Relaxed surfaces of Ba2ScIrO6 (Fm-3m)

Miller indices refer to the conventional cell with roughly a = 8.1 Å. A slab's termination, or an adsorbate's site, needn't be the most stable one. Unless it was free, the lattice is the bulk crystal's, which may come from another functional.

A (100) slab (6 Ba, 3 Ir, 18 O and 3 Sc atoms, net moment 6 μB), relaxed in r2SCAN with the first 10 atoms held:
30
Lattice="5.7591 0 0 0 5.7591 0 0 0 26.0431" pbc="T T F"
Ba 2.88 0 12.035
Ba 0 2.88 12.035
O 2.88 2.88 11.972
O 0 0 12.097
Ir 0 0 14.071
O 1.396 1.396 14.071
O 4.363 1.396 14.071
Sc 2.88 2.88 14.071
O 1.396 4.363 14.071
O 4.363 4.363 14.071
O 0 0 7.916
O 2.88 2.88 8.047
Ba 2.88 0 8.101
Ba 0 2.88 8.101
Sc 0 0 9.933
O 1.48 1.48 9.982
O 4.279 1.48 9.982
Ir 2.88 2.88 9.991
O 1.48 4.279 9.982
O 4.279 4.279 9.982
O 0 0 16.079
Ba 2.88 0 16.165
Ba 0 2.88 16.165
O 2.88 2.88 16.153
Ir 2.88 2.88 18.038
Sc 0 0 18.072
O 1.5 1.5 18.107
O 4.26 1.5 18.107
O 1.5 4.26 18.107
O 4.26 4.26 18.107

A (110) slab (8 Ba, 4 Ir, 24 O and 4 Sc atoms, net moment 8 μB), relaxed in r2SCAN:
40
Lattice="5.7591 0 0 0 8.1446 0 0 0 27.23" pbc="T T F"
O 1.407 0 8.007
O 4.352 0 8.007
Ir 0 0 9.185
O 0 2.042 9.209
O 0 6.102 9.209
Ba 2.88 1.841 9.293
Ba 2.88 6.303 9.293
Sc 0 4.072 9.519
O 1.41 0 10.678
O 4.349 0 10.678
O 1.527 4.072 10.656
O 4.232 4.072 10.656
O 2.88 2.103 12.127
Ir 2.88 4.072 12.144
O 2.88 6.041 12.127
Sc 2.88 0 12.211
Ba 0 1.979 12.205
Ba 0 6.165 12.205
O 1.479 4.072 13.574
O 4.28 4.072 13.574
O 1.4 0 13.656
O 4.359 0 13.656
Ba 2.88 2.093 15.025
Sc 0 4.072 15.019
Ba 2.88 6.052 15.025
Ir 0 0 15.086
O 0 1.969 15.103
O 0 6.176 15.103
O 1.352 0 16.574
O 4.407 0 16.574
O 1.469 4.072 16.552
O 4.29 4.072 16.552
Sc 2.88 0 17.711
Ba 0 2.231 17.937
Ba 0 5.914 17.937
O 2.88 2.03 18.021
Ir 2.88 4.072 18.045
O 2.88 6.115 18.021
O 1.473 4.072 19.223
O 4.287 4.072 19.223

A (111) slab (12 Ba, 6 Ir, 36 O and 6 Sc atoms, net moment 12 μB), relaxed in r2SCAN:
60
Lattice="5.7591 0 0 0 9.9751 0 0 0 29.9069" pbc="T T F"
Sc 0 3.29 8.211
O 0 1.565 8.976
O 1.487 4.136 8.952
O 4.272 4.136 8.952
O 2.88 6.474 9.095
Ba 2.88 1.407 9.223
Ba 0 6.823 9.167
O 1.378 9.171 9.221
O 4.381 9.171 9.221
Ir 2.88 4.981 10.168
Ir 0 9.942 10.24
O 2.88 3.352 11.29
O 1.464 5.783 11.343
O 4.295 5.783 11.343
O 1.408 0.851 11.38
O 4.351 0.851 11.38
Ba 2.88 8.269 11.374
O 0 8.363 11.419
Ba 0 3.336 11.539
Sc 2.88 1.653 12.627
Sc 0 6.636 12.614
O 1.404 2.529 13.806
O 4.355 2.529 13.806
O 0 4.947 13.805
Ba 2.88 4.999 13.758
O 1.483 7.498 13.815
O 4.276 7.498 13.815
O 2.88 9.921 13.809
Ba 0 9.967 13.772
Ir 0 3.325 14.953
Ir 2.88 8.313 14.953
O 0 1.703 16.102
Ba 2.88 1.651 16.149
O 1.404 4.121 16.101
O 4.355 4.121 16.101
Ba 0 6.658 16.135
O 2.88 6.704 16.098
O 1.483 9.127 16.091
O 4.276 9.127 16.091
Sc 0 0.014 17.293
Sc 2.88 4.997 17.279
Ba 0 3.314 18.368
O 1.408 5.799 18.527
O 4.351 5.799 18.527
O 0 8.262 18.488
Ba 2.88 8.356 18.533
O 1.464 0.867 18.564
O 4.295 0.867 18.564
O 2.88 3.298 18.616
Ir 2.88 1.669 19.739
Ir 0 6.683 19.667
Ba 2.88 5.243 20.684
O 1.378 7.454 20.686
O 4.381 7.454 20.686
Ba 0 9.802 20.739
O 2.88 0.176 20.812
O 0 5.085 20.931
O 1.487 2.514 20.955
O 4.272 2.514 20.955
Sc 0 3.36 21.696

A (210) slab (12 Ba, 6 Ir, 36 O and 6 Sc atoms, net moment 12 μB), relaxed in r2SCAN:
60
Lattice="8.1446 0 0 -4.0723 9.106 0 0 0 26.7271" pbc="T T F"
O 0.022 3.97 7.69
Ba 1.944 8.343 8.119
O 2.096 5.498 8.624
O 4.292 1.029 8.843
Ir 0.014 5.364 8.809
O -2.018 5.316 8.868
O -0.135 0.859 8.962
Sc 4.115 5.59 9.037
Ba 2 2.559 9.524
O 0.063 7.173 9.582
Ba 6.123 2.7 9.747
O 4.019 7.343 9.78
Sc 4.01 0.047 10.534
Ir -0.006 0.033 10.647
O 3.998 4.428 10.59
O 0.104 4.642 10.582
O 1.963 0.071 10.676
O 2.072 9.038 10.698
O -0.002 1.824 11.498
Ba -1.986 6.431 11.532
O 4.064 1.856 11.609
Ba 2.004 6.391 11.575
Ir 4.064 3.638 12.442
O 6.024 3.679 12.389
O 4.113 8.251 12.415
Sc 0.006 3.629 12.485
O 2.117 3.637 12.47
O -0.039 8.1 12.495
O 4.077 5.453 13.298
Ba 2.082 0.923 13.373
Ba 6.063 0.898 13.354
O -0.005 5.474 13.43
O 4.111 2.827 14.233
Sc 4.067 7.299 14.242
O -0.041 2.676 14.312
O -1.952 7.248 14.338
Ir 0.009 7.289 14.285
O 1.955 7.29 14.257
O 0.009 9.071 15.118
Ba 2.069 4.536 15.152
Ba 6.058 4.496 15.195
O -4.071 9.103 15.23
O 2 1.889 16.029
O 6.182 1.75 16.051
Ir 0.006 1.788 16.08
O 3.968 6.285 16.145
O 0.075 6.5 16.137
Sc 4.135 1.774 16.193
O 0.053 3.584 16.947
Ba -2.051 8.227 16.98
O 4.01 3.754 17.145
Ba 2.073 8.368 17.203
Sc -0.043 5.337 17.69
O 0.135 0.962 17.765
O 3.852 0.792 17.884
O -2.054 5.611 17.859
Ir 4.058 5.563 17.918
O 1.976 5.429 18.103
Ba 2.128 2.585 18.609
O 4.05 6.957 19.037
